Relaxed structures from a DFT study of interstitial H near the interface of HfO2/SiO2 on Si(110)

They can include metastable forms and reference structures, such as a clean host or a free molecule. Learned potentials proposed many of the starting structures, and made any amorphous part.

A periodic cell (H5Hf34O130Si122, charge +1), relaxed in r2SCAN:
291
Lattice="10.8885 0 0 0 11.549 0 -0.6497 0.8591 35.8661" pbc="T T T"
Si 2.399 5.845 0.178
Si 8.019 5.996 0.242
Si 6.71 7.972 0.244
Si 6.754 3.959 0.32
Si 1.179 7.902 0.309
Si 2.534 9.862 0.253
Si 7.909 10.031 0.333
Si 6.499 0.366 0.517
Si 2.588 2.13 0.458
Si 8.093 2.051 0.523
Si 1.104 3.933 0.53
Si 1.229 0.227 0.56
Si 3.926 5.96 2.079
Si 9.33 5.973 2.248
Si 5.306 7.904 2.172
Si 3.888 9.796 2.216
Si 5.354 4.067 2.254
Si 10.717 7.909 2.269
Si 9.325 9.846 2.264
Si 5.179 0.202 2.393
Si 10.753 0.17 2.443
Si 9.425 2.098 2.421
Si 3.933 2.179 2.365
Si 10.689 4.051 2.436
Si 2.587 5.984 4.11
Si 6.635 0.181 4.239
Si 6.656 4.07 4.215
Si 8.006 5.992 4.194
Si 1.184 7.888 4.198
Si 6.614 7.888 4.154
Si 2.563 9.791 4.189
Si 7.989 9.804 4.207
Si 1.243 0.184 4.294
Si 7.977 2.116 4.26
Si 2.54 2.156 4.258
Si 1.203 4.086 4.297
Si 5.274 0.196 6.147
Si 5.281 4.061 6.127
Si 3.909 5.977 6.092
Si 9.356 5.986 6.129
Si 5.277 7.889 6.091
Si 10.737 7.891 6.143
Si 3.929 9.81 6.122
Si 9.356 9.809 6.14
Si 10.719 0.191 6.154
Si 3.929 2.135 6.152
Si 9.364 2.127 6.176
Si 10.72 4.066 6.213
Si 1.223 0.192 8.028
Si 7.985 5.982 8.037
Si 6.607 7.889 8.025
Si 6.627 0.203 8.069
Si 2.57 2.13 8.074
Si 7.996 2.129 8.103
Si 1.206 4.049 8.136
Si 6.633 4.051 8.058
Si 2.575 5.963 8.066
Si 1.224 7.901 8.059
Si 2.58 9.82 8.063
Si 7.972 9.809 8.063
Si 9.408 5.994 9.906
Si 10.694 11.73 9.87
Si 3.89 2.138 10.028
Si 9.399 2.123 10.012
Si 5.307 4.027 10.008
Si 3.914 5.931 10.033
Si -0.144 7.917 9.967
Si 5.245 7.885 9.95
Si 3.909 9.826 10.03
Si 9.347 9.817 9.978
Si 5.266 11.754 9.989
Si -0.166 4.071 10.068
Si 6.847 4.019 11.819
Si 8.082 5.994 11.802
Si 6.699 7.875 11.779
Si 1.123 11.735 11.753
Si 2.369 2.172 11.865
Si 1.24 7.867 11.874
Si 8.025 9.824 11.944
Si 6.66 11.771 11.875
Si 8.108 2.056 11.983
Si 2.543 5.941 11.991
Si 2.516 9.843 11.967
Si 1.027 4.072 12.127
Si 5.139 0.431 13.633
Si 3.823 2.34 13.627
Si 5.368 4.095 13.552
Si 5.377 8 13.675
Si 4.085 9.912 13.748
Si -0.12 11.705 13.709
Si 4.062 6.004 13.811
Si 9.276 5.998 13.807
Si -0.081 7.784 13.779
Si 9.487 9.689 13.838
Si 9.236 1.897 14.106
Si 10.445 3.997 14.149
O 1.25 11.826 14.686
H 5.842 0.689 14.893
H 8.289 6.216 14.905
O 6.351 8.33 14.963
O 3.279 2.782 15.165
O 5.627 3.96 15.23
O 0.828 7.813 15.19
O 3.495 5.484 15.312
O 8.759 9.34 15.293
O 8.24 1.474 15.39
O 3.824 9.671 15.377
O 0.254 4.241 15.664
Si 4.098 4.042 15.862
Si 7.275 9.222 15.927
O 6.842 10.777 16.14
Si 1.26 11.523 16.259
O 0.413 10.155 16.438
Si 7.61 0.588 16.608
Si 0.9 8.616 16.577
Si 3.429 9.871 16.904
O 0.528 1.163 17.015
O 2.699 11.323 16.965
Si -0.126 4.512 17.195
O 2.389 8.654 17.219
O 7.191 8.47 17.35
O 9.404 5.393 17.375
O 6.526 1.429 17.508
O 4.041 3.95 17.464
O 8.788 11.678 17.638
O -0.088 8 17.676
O 10.422 3.179 18.047
O 1.073 5.261 18.005
O 4.527 9.852 18.104
Si 0.486 1.941 18.399
Si 8.626 5.753 18.719
O 7.032 5.881 18.67
O 1.943 2.331 19.024
Si 6.512 1.817 19.081
O 8.958 7.33 19.19
Hf 6.846 7.944 19.167
Si 10.46 8.005 19.23
O 7.281 3.193 19.335
Hf 3.617 3.74 19.361
Hf 9.125 11.16 19.479
O -0.097 1.023 19.645
Si 1.239 5.557 19.608
O 4.997 2.067 19.735
O 4.776 7.876 19.729
Si 4.211 9.446 19.66
O 2.819 5.588 19.899
O 7.707 9.643 19.858
O 7.257 0.635 19.958
O 0.563 6.989 20
O 10.366 9.452 19.957
O 8.982 4.986 20.105
O 2.715 9.753 20.133
O 0.572 4.359 20.466
O 4.988 4.773 20.6
Hf 6.982 4.552 20.745
O 5.207 10.132 20.736
Hf 1.609 1.471 21.074
O 6.691 6.706 21.05
O 2.987 2.966 21.173
Hf 4.518 6.645 21.49
O 9.031 11.315 21.536
Hf 6.905 10.759 21.566
O 3.19 12.013 21.704
Hf 4.619 2.057 21.887
Hf 10.092 4.638 21.901
O 3.07 7.93 22.025
O 0.736 11.188 21.995
O 6.406 3.048 22.068
O 9.555 7.451 22.09
Hf 2.514 9.996 22.134
Hf 9.994 9.435 22.197
O 9.456 2.849 22.644
O 8.092 5.015 22.56
O 7.775 9.203 22.553
O 5.701 12.029 22.619
Hf 7.749 7.138 22.804
O 1.015 2.12 22.864
O 0.94 8.784 22.927
O 0.519 5.542 22.963
O 3.461 5.668 23.102
O 5.605 7.473 23.134
Hf 10.131 0.864 23.219
Hf 1.742 6.982 23.424
O 3.772 2.707 23.729
Hf 7.615 2.959 23.747
O 3.894 10.118 23.692
O 9.757 10.461 23.873
O 8.279 1.019 23.984
O 6.026 4.708 24.418
Hf 4.065 4.547 24.594
Hf 5.052 8.674 24.63
O 6.361 10.253 24.627
Hf 5.001 11.8 24.586
O 6.078 1.97 24.797
Hf 1.869 2.189 24.786
O 8.348 6.831 24.762
O 3.141 7.739 24.9
O 0.175 1.051 25.036
O 3.143 0.703 25.325
O 2.049 4.166 25.296
O 0.702 6.783 25.342
Hf 8.346 10.597 25.433
H 2.631 8.144 25.619
O 7.994 3.578 25.659
Hf 7.174 5.502 25.993
O 5.848 7.125 25.96
Hf 9.83 7.411 26.124
O 9.877 9.31 26.067
O 3.833 5.49 26.508
O 4.577 9.314 26.625
O 8.859 12.06 26.581
Hf 6.497 2.392 26.747
O 5.388 11.864 26.662
Hf 1.711 5.613 26.806
O 1.583 1.982 26.923
O 7.419 9.722 27.003
O 4.393 2.615 27.092
Hf -0.087 12.027 27.105
O 8.601 6.182 27.312
O 6.197 4.346 27.353
Hf 4.479 7.378 27.441
O 1.76 10.823 27.444
Hf 3.301 0.783 27.45
O 2.456 7.601 27.516
O 0.132 4.588 27.576
O -0.057 7.343 27.953
Hf 5.849 10.219 27.953
Hf 1.104 9.038 28.291
Hf 4.41 4.156 28.432
O 2.477 4.536 28.435
O 10.357 10.409 28.513
O -0.401 1.703 28.556
O 6.735 1.851 28.603
Hf 1.038 3.014 28.746
O 5.429 8.496 28.925
Hf 9.771 5.659 28.97
O 4.838 6.067 28.986
O 4.36 11.441 29.029
O 2.692 1.842 29.258
O 7.943 11.354 29.477
O 8.258 4.617 29.724
Si 9.374 10.625 29.797
Si 7.28 1.217 29.972
O 0.215 4.36 30.136
O 1.718 8.926 30.089
O 4.699 3.292 30.298
O 8.905 9.189 30.266
Hf 4.129 1.129 30.627
O 8.361 2.19 30.644
O 9.744 6.812 30.57
Hf 5.334 7.185 30.632
O 10.242 11.437 30.877
O 6.051 0.911 30.966
Si 8.177 3.746 31.081
O 7.192 7.396 31.117
Si 8.725 7.889 31.192
O 3.99 8.395 31.348
Si 2.395 8.447 31.505
O 0.391 2.279 31.555
Si 0.059 3.876 31.701
Si 5.186 4.03 31.717
O 4.784 5.567 31.687
O 6.786 3.906 31.877
O 1.826 6.983 31.888
Si -0.286 0.877 32.091
O 9.4 4.097 32.104
O 3.27 11.733 32.1
O 1.12 4.61 32.668
O 9.031 8.358 32.705
O 1.988 9.463 32.678
O 4.419 3.054 32.786
O 9.258 1.153 32.929
O 0.819 11.738 33.024
Si 2.245 10.997 33.123
Si 1.295 6.16 33.172
O -0.186 6.605 33.603
Si 9.594 7.68 34.046
Si 4.353 3.03 34.431
Si 8.971 1.165 34.513
O 2.27 6.393 34.461
O 2.709 10.959 34.68
O 8.416 6.9 34.831
O 8.155 2.504 34.932
O 2.808 3.049 34.904
O 5.121 4.388 34.903
H 5.152 8.813 34.922
O 8.199 11.336 34.901
O 5.039 1.666 34.982
O -0.606 8.823 34.959
O -0.475 1.26 35.193
H -0.487 4.628 35.251

A periodic cell (H5Hf34O130Si122, charge +1), relaxed in r2SCAN:
291
Lattice="10.8885 0 0 0 11.549 0 -0.6497 0.8591 35.8661" pbc="T T T"
Si 2.403 5.844 0.177
Si 8.025 6.003 0.236
Si 6.714 7.977 0.246
Si 6.763 3.963 0.332
Si 1.181 7.899 0.304
Si 2.529 9.864 0.256
Si 7.917 10.033 0.344
Si 6.51 0.367 0.538
Si 2.588 2.13 0.477
Si 8.1 2.054 0.535
Si 1.107 3.934 0.536
Si 1.228 0.228 0.567
Si 3.93 5.962 2.079
Si 9.334 5.977 2.245
Si 5.31 7.906 2.173
Si 3.891 9.797 2.216
Si 5.36 4.071 2.262
Si 10.723 7.91 2.268
Si 9.33 9.846 2.272
Si 5.183 0.202 2.406
Si 10.753 0.173 2.447
Si 9.43 2.104 2.431
Si 3.94 2.181 2.374
Si 10.693 4.056 2.442
Si 2.593 5.987 4.111
Si 6.64 0.183 4.248
Si 6.661 4.074 4.221
Si 8.011 5.995 4.192
Si 1.189 7.89 4.197
Si 6.618 7.89 4.155
Si 2.567 9.793 4.19
Si 7.993 9.805 4.213
Si 1.248 0.186 4.294
Si 7.98 2.12 4.267
Si 2.545 2.159 4.263
Si 1.209 4.09 4.301
Si 5.285 4.065 6.131
Si 3.914 5.981 6.093
Si 9.361 5.989 6.128
Si 5.281 7.892 6.092
Si 10.743 7.894 6.143
Si 3.934 9.813 6.122
Si 9.362 9.811 6.143
Si 5.278 0.199 6.154
Si 10.725 0.194 6.155
Si 3.935 2.138 6.156
Si 9.37 2.131 6.179
Si 10.724 4.069 6.215
Si 1.228 0.196 8.028
Si 7.99 5.986 8.036
Si 6.612 7.892 8.024
Si 6.632 0.206 8.073
Si 2.575 2.133 8.076
Si 8 2.133 8.105
Si 1.211 4.053 8.137
Si 6.639 4.055 8.06
Si 2.58 5.966 8.067
Si 1.229 7.904 8.059
Si 2.585 9.824 8.063
Si 7.977 9.812 8.065
Si 9.413 5.998 9.905
Si 5.25 7.889 9.948
Si 10.699 11.733 9.868
Si 3.895 2.142 10.029
Si 9.405 2.127 10.012
Si 5.312 4.031 10.008
Si 3.92 5.935 10.032
Si -0.14 7.921 9.967
Si 3.914 9.83 10.029
Si 9.352 9.821 9.978
Si 5.271 11.758 9.992
Si -0.161 4.076 10.068
Si 6.852 4.023 11.818
Si 8.087 5.998 11.799
Si 6.705 7.88 11.776
Si 1.128 11.74 11.751
Si 2.373 2.176 11.863
Si 1.245 7.871 11.873
Si 8.03 9.829 11.943
Si 6.665 11.776 11.877
Si 8.113 2.06 11.981
Si 2.549 5.945 11.989
Si 2.52 9.847 11.965
Si 1.032 4.077 12.125
Si 5.142 0.437 13.633
Si 3.827 2.347 13.623
Si 5.374 4.1 13.55
Si 5.382 8.006 13.669
Si 4.09 9.918 13.743
Si -0.115 11.71 13.706
Si 4.067 6.009 13.807
Si 9.28 6.003 13.804
Si -0.076 7.788 13.777
Si 9.494 9.694 13.836
Si 9.242 1.903 14.101
Si 10.449 4.002 14.145
O 1.255 11.835 14.683
H 5.839 0.698 14.896
H 8.293 6.219 14.902
O 6.358 8.336 14.956
O 3.281 2.789 15.16
O 5.63 3.965 15.228
O 0.832 7.811 15.189
O 3.499 5.49 15.307
O 8.765 9.344 15.291
O 8.247 1.478 15.384
O 3.83 9.674 15.371
O 0.257 4.247 15.66
Si 4.101 4.048 15.858
Si 7.28 9.227 15.921
O 6.847 10.782 16.131
Si 1.266 11.527 16.255
O 0.419 10.157 16.427
Si 7.615 0.592 16.6
Si 0.905 8.619 16.573
Si 3.434 9.875 16.898
O 0.529 1.162 17.014
O 2.705 11.327 16.959
Si -0.127 4.516 17.19
O 2.395 8.657 17.213
O 7.193 8.476 17.343
O 9.403 5.398 17.37
O 6.532 1.436 17.497
O 4.042 3.956 17.459
O 8.79 11.681 17.633
O -0.083 8.008 17.675
O 10.419 3.181 18.038
O 1.069 5.265 18.001
O 4.532 9.856 18.098
Si 0.485 1.946 18.395
Si 8.626 5.759 18.714
O 7.033 5.886 18.662
O 1.94 2.339 19.02
Si 6.515 1.822 19.07
O 8.958 7.336 19.183
Hf 6.844 7.946 19.159
Si 10.46 8.01 19.227
O 7.286 3.195 19.331
Hf 3.617 3.751 19.356
Hf 9.124 11.167 19.476
O -0.101 1.031 19.642
Si 1.235 5.558 19.606
O 4.999 2.07 19.72
O 4.779 7.879 19.719
Si 4.21 9.447 19.651
O 7.254 0.637 19.949
O 2.815 5.592 19.892
O 7.705 9.647 19.852
O 0.556 6.989 19.999
O 10.363 9.458 19.954
O 8.981 4.995 20.103
O 2.711 9.753 20.118
O 0.567 4.356 20.459
O 4.993 4.783 20.579
Hf 6.982 4.554 20.74
O 5.199 10.135 20.732
O 6.693 6.708 21.044
Hf 1.602 1.483 21.071
O 2.992 2.97 21.168
Hf 4.519 6.651 21.491
O 9.027 11.328 21.534
Hf 6.902 10.758 21.556
O 3.188 12.011 21.674
Hf 4.623 2.041 21.862
Hf 10.096 4.659 21.899
O 3.07 7.938 22.005
O 0.735 11.198 21.986
O 6.4 3.055 22.069
O 9.556 7.461 22.093
Hf 2.519 10.009 22.118
Hf 9.99 9.448 22.191
O 7.776 9.213 22.547
O 9.463 2.869 22.648
O 8.088 5.022 22.562
O 5.704 12.027 22.616
Hf 7.741 7.149 22.795
O 1.016 2.117 22.87
O 0.54 5.56 22.938
O 0.94 8.805 22.915
O 3.457 5.631 23.052
O 5.615 7.504 23.125
Hf 10.13 0.877 23.223
Hf 1.743 7.02 23.409
O 3.766 2.645 23.711
Hf 7.619 2.984 23.745
O 3.895 10.126 23.688
O 9.751 10.47 23.869
O 8.286 1.05 23.999
O 6.002 4.736 24.414
Hf 4.038 4.504 24.54
Hf 5.054 8.701 24.634
O 6.376 10.288 24.632
Hf 5.016 11.823 24.589
O 6.071 2.001 24.79
Hf 1.871 2.167 24.795
O 8.331 6.843 24.756
O 3.202 7.718 24.817
O 0.176 1.036 25.045
O 2.05 4.122 25.306
O 0.699 6.759 25.314
O 3.162 0.686 25.355
H 3.403 6.916 25.357
Hf 8.357 10.602 25.436
O 7.968 3.605 25.668
Hf 7.137 5.535 25.984
O 5.836 7.169 25.977
Hf 9.832 7.405 26.095
O 9.896 9.303 26.061
O 3.745 5.664 26.32
O 8.873 12.055 26.596
Hf 6.48 2.42 26.741
O 4.604 9.363 26.662
O 5.439 11.903 26.68
Hf 1.673 5.663 26.827
O 1.59 1.956 26.935
O 7.441 9.704 26.996
O 4.38 2.639 27.09
Hf -0.074 12.011 27.119
O 6.137 4.387 27.335
O 8.598 6.185 27.301
Hf 3.318 0.779 27.459
Hf 4.485 7.446 27.483
O 1.764 10.824 27.483
O 0.13 4.561 27.583
O 2.479 7.583 27.613
O -0.008 7.277 27.898
Hf 5.902 10.242 27.973
Hf 1.118 9.023 28.28
O 2.525 4.529 28.372
Hf 4.436 4.112 28.507
O 10.334 10.373 28.518
O -0.373 1.688 28.577
O 6.7 1.955 28.633
Hf 1.053 3.017 28.728
Hf 9.761 5.649 28.952
O 4.823 6.061 28.978
O 5.475 8.511 28.955
O 4.372 11.438 29.038
O 2.734 1.873 29.263
O 7.916 11.401 29.397
O 8.251 4.628 29.74
Si 9.325 10.63 29.772
Si 7.269 1.252 29.96
O 0.23 4.36 30.134
O 1.684 8.935 30.099
O 8.764 9.234 30.273
O 4.712 3.276 30.351
O 9.736 6.877 30.494
Hf 4.136 1.113 30.639
O 8.363 2.199 30.648
Hf 5.332 7.168 30.637
O 10.177 11.441 30.863
O 6.063 0.906 30.969
Si 8.183 3.753 31.096
O 7.186 7.351 31.154
Si 8.7 7.903 31.175
O 3.973 8.375 31.322
Si 2.379 8.436 31.498
O 0.385 2.266 31.556
Si 0.072 3.866 31.696
O 4.783 5.556 31.703
Si 5.2 4.024 31.764
O 6.8 3.908 31.91
O 1.813 6.97 31.881
Si -0.312 0.866 32.078
O 9.416 4.106 32.104
O 3.258 11.721 32.101
O 1.132 4.594 32.668
O 9.06 8.358 32.681
O 2.002 9.439 32.692
O 4.429 3.047 32.82
O 9.247 1.159 32.933
O 0.792 11.698 32.989
Si 2.228 10.982 33.118
Si 1.295 6.148 33.17
O -0.19 6.584 33.6
Si 9.599 7.675 34.031
Si 8.98 1.169 34.52
Si 4.354 3.027 34.462
O 2.269 6.389 34.458
O 2.687 10.971 34.676
O 8.408 6.913 34.812
O 8.166 2.507 34.947
O 2.808 3.047 34.923
O 5.121 4.388 34.924
O -0.596 8.814 34.947
H 5.159 8.823 34.922
O 8.213 11.34 34.916
O 5.041 1.663 35.008
O -0.456 1.264 35.181
H -0.484 4.624 35.258

A periodic cell (H5Hf34O130Si122, charge +1), relaxed in r2SCAN:
291
Lattice="10.8885 0 0 0 11.549 0 -0.6497 0.8591 35.8661" pbc="T T T"
Si 2.398 5.855 0.174
Si 6.711 7.972 0.243
Si 6.751 3.956 0.326
Si 8.013 5.991 0.272
Si 1.174 7.909 0.316
Si 2.539 9.863 0.261
Si 7.908 10.034 0.313
Si 6.498 0.371 0.502
Si 8.099 2.048 0.499
Si 2.579 2.136 0.464
Si 1.101 3.943 0.529
Si 1.226 0.227 0.555
Si 3.929 5.965 2.074
Si 5.31 7.908 2.172
Si 3.892 9.8 2.221
Si 5.353 4.067 2.257
Si 9.329 5.978 2.267
Si 10.716 7.915 2.276
Si 9.324 9.853 2.252
Si 5.186 0.207 2.386
Si 10.756 0.172 2.44
Si 9.428 2.1 2.405
Si 3.932 2.179 2.364
Si 10.688 4.056 2.435
Si 2.591 5.988 4.106
Si 6.641 0.188 4.233
Si 6.66 4.074 4.215
Si 8.007 5.997 4.207
Si 1.189 7.894 4.2
Si 6.618 7.895 4.154
Si 2.568 9.797 4.193
Si 7.994 9.81 4.199
Si 1.246 0.188 4.292
Si 7.984 2.121 4.251
Si 2.543 2.159 4.258
Si 1.207 4.09 4.294
Si 5.281 0.203 6.142
Si 3.936 2.141 6.148
Si 5.287 4.067 6.126
Si 3.916 5.984 6.087
Si 9.364 5.992 6.136
Si 5.282 7.896 6.092
Si 10.744 7.898 6.145
Si 3.937 9.818 6.122
Si 9.363 9.815 6.134
Si 10.725 0.197 6.153
Si 9.371 2.134 6.171
Si 10.727 4.072 6.212
Si 1.231 0.2 8.025
Si 7.994 5.991 8.043
Si 6.615 7.896 8.025
Si 6.637 0.211 8.062
Si 2.579 2.137 8.069
Si 8.005 2.138 8.1
Si 1.216 4.057 8.135
Si 6.643 4.059 8.054
Si 2.585 5.971 8.062
Si 1.234 7.909 8.059
Si 2.59 9.829 8.064
Si 7.98 9.815 8.056
Si 9.419 6.006 9.91
Si 10.703 11.738 9.865
Si 3.903 2.146 10.019
Si 9.412 2.134 10.011
Si 5.319 4.037 10.003
Si 3.925 5.94 10.028
Si -0.131 7.927 9.969
Si 5.257 7.894 9.954
Si 3.921 9.836 10.03
Si 9.358 9.824 9.969
Si 5.279 11.763 9.982
Si -0.155 4.082 10.068
Si 1.13 11.745 11.749
Si 2.376 2.18 11.847
Si 6.865 4.031 11.809
Si 8.101 6.006 11.81
Si 6.712 7.885 11.785
Si 1.254 7.88 11.878
Si 8.043 9.831 11.937
Si 6.685 11.783 11.86
Si 8.126 2.07 11.986
Si 2.554 5.952 11.985
Si 2.529 9.857 11.967
Si 1.038 4.082 12.126
Si 5.379 4.109 13.53
Si 5.167 0.453 13.61
Si 3.837 2.351 13.597
Si 5.387 8.016 13.681
Si 4.11 9.941 13.737
Si -0.115 11.72 13.704
Si 4.074 6.018 13.8
Si 9.298 6.009 13.819
Si -0.056 7.794 13.793
Si 9.507 9.699 13.831
Si 9.243 1.909 14.12
Si 10.465 4.003 14.16
O 1.251 11.846 14.684
H 5.869 0.72 14.87
H 8.308 6.228 14.913
O 6.356 8.338 14.976
O 3.285 2.786 15.132
O 5.637 3.961 15.207
O 0.857 7.819 15.203
O 3.505 5.487 15.297
O 8.769 9.358 15.281
O 8.261 1.486 15.416
O 3.861 9.745 15.371
O 0.286 4.239 15.674
Si 4.106 4.04 15.832
Si 7.29 9.241 15.922
O 6.848 10.795 16.125
Si 1.257 11.541 16.256
O 0.434 10.158 16.435
Si 7.619 0.593 16.625
Si 0.951 8.631 16.586
Si 3.463 9.94 16.897
O 0.495 1.162 17.013
O 2.699 11.372 16.961
Si -0.102 4.513 17.203
O 2.449 8.697 17.204
O 4.05 3.932 17.431
O 9.442 5.413 17.369
O 7.235 8.503 17.352
O 6.536 1.423 17.535
O -0.004 8.008 17.711
O 8.782 11.656 17.661
O 1.089 5.247 18.036
O 10.419 3.189 18.057
O 4.566 9.953 18.092
Si 0.469 1.938 18.4
Si 8.679 5.763 18.725
O 7.086 5.877 18.661
O 1.93 2.33 19.015
Si 6.521 1.8 19.114
O 9.01 7.338 19.189
Hf 6.886 7.943 19.158
Hf 3.653 3.719 19.326
Si 10.511 8.012 19.256
O 7.337 3.149 19.369
Hf 9.124 11.141 19.504
Si 1.272 5.557 19.634
O 4.804 7.919 19.631
Si 4.243 9.497 19.631
O -0.114 1.031 19.653
O 5.008 2.069 19.756
O 2.864 5.599 19.862
O 7.717 9.62 19.918
O 7.251 0.605 19.99
O 0.608 6.996 20.039
O 10.39 9.453 19.99
O 9.027 4.991 20.113
O 2.738 9.822 20.076
O 0.61 4.394 20.542
O 5.049 4.779 20.465
Hf 7.022 4.553 20.723
O 5.21 10.122 20.771
O 6.709 6.726 21.019
Hf 1.601 1.511 21.066
O 2.995 2.99 21.143
Hf 4.519 6.632 21.34
Hf 6.899 10.766 21.617
O 9.035 11.294 21.553
O 3.167 12.058 21.764
O 3.093 7.961 21.907
Hf 4.586 2.123 21.961
Hf 10.096 4.664 21.96
O 0.725 11.231 21.988
O 6.38 3.08 22.074
O 9.534 7.452 22.114
Hf 2.485 10.03 22.076
Hf 9.986 9.435 22.238
O 8.074 5.033 22.549
O 7.796 9.227 22.65
O 5.636 12.027 22.621
O 9.423 2.869 22.698
O 3.415 5.569 22.745
O 0.995 2.189 22.835
Hf 7.717 7.132 22.819
O 0.968 8.793 22.893
O 0.478 5.574 23.081
O 5.585 7.41 23.094
Hf 10.133 0.878 23.21
Hf 1.849 6.981 23.269
O 3.724 2.896 23.739
O 3.747 10.024 23.72
Hf 7.562 2.894 23.754
O 8.21 0.945 23.88
O 9.821 10.495 23.913
O 5.929 4.685 24.458
Hf 3.971 4.824 24.505
Hf 4.852 8.513 24.594
O 6.229 10.15 24.597
Hf 4.906 11.695 24.555
O 6.03 1.866 24.797
Hf 1.859 2.297 24.754
O 8.303 6.71 24.78
O 3.244 7.173 24.764
O 0.146 1.165 25.013
O 3.068 0.77 25.259
O 2.014 4.297 25.27
Hf 8.222 10.593 25.342
O 0.705 7.013 25.371
O 7.92 3.524 25.649
H 1.273 7.742 25.682
Hf 7.088 5.433 26.021
O 5.8 7.082 25.984
O 9.617 9.233 26.007
Hf 9.658 7.381 26.194
O 8.823 12.051 26.47
O 3.858 5.406 26.635
O 4.454 9.244 26.577
O 5.207 11.81 26.617
Hf 6.411 2.314 26.747
O 1.55 2.056 26.912
Hf 1.746 5.566 26.877
O 7.313 9.863 27.011
Hf -0.161 12.076 27.04
O 4.366 2.56 27.202
Hf 3.208 0.793 27.421
O 6.213 4.251 27.431
O 8.473 6.18 27.383
Hf 4.4 7.357 27.442
O 1.693 10.825 27.376
O 2.355 7.537 27.532
O 0.085 4.67 27.579
Hf 5.689 10.216 27.901
O -0.197 7.446 27.992
Hf 1.064 9.064 28.312
Hf 4.398 4.175 28.438
O 6.78 1.573 28.51
O -0.496 1.751 28.487
O 2.427 4.504 28.479
O 10.339 10.459 28.458
Hf 0.983 2.991 28.776
O 5.306 8.506 28.91
Hf 9.709 5.671 29.01
O 4.83 6.075 29.011
O 4.263 11.438 29.009
O 2.578 1.799 29.288
O 8.211 4.603 29.744
O 7.998 11.248 29.683
Si 9.481 10.63 29.838
Si 7.279 1.125 29.972
O 0.165 4.372 30.13
O 1.745 8.963 30.084
O 4.672 3.284 30.301
O 9.258 9.143 30.325
Hf 4.082 1.125 30.608
O 8.316 2.169 30.608
Hf 5.335 7.224 30.625
O 9.709 6.72 30.674
O -0.485 11.482 30.843
O 6.004 0.894 30.926
O 7.205 7.57 30.989
Si 8.145 3.709 31.087
Si 8.765 7.903 31.216
O 3.99 8.408 31.386
O 0.417 2.314 31.544
Si 2.393 8.474 31.512
Si 0.035 3.9 31.701
Si 5.173 4.029 31.717
O 4.836 5.583 31.681
O 6.766 3.857 31.9
O 1.81 7.011 31.88
Si -0.226 0.902 32.097
O 9.372 4.053 32.111
O 3.292 11.726 32.114
O 1.094 4.643 32.658
O 1.961 9.488 32.678
O 4.381 3.084 32.792
O 8.949 8.341 32.757
O 9.289 1.136 32.904
Si 2.266 11.008 33.144
O 0.866 11.801 33.069
Si 1.282 6.189 33.167
O -0.193 6.636 33.608
Si 9.574 7.682 34.079
Si 4.337 3.048 34.434
Si 8.971 1.159 34.488
O 2.264 6.412 34.452
O 2.736 10.941 34.697
O 8.151 2.5 34.9
O 2.794 3.062 34.909
O 5.11 4.401 34.912
O 8.432 6.871 34.88
H 5.152 8.799 34.922
O 8.189 11.334 34.871
O 5.027 1.681 34.975
O -0.625 8.837 34.977
O -0.491 1.256 35.198
H -0.486 4.634 35.247
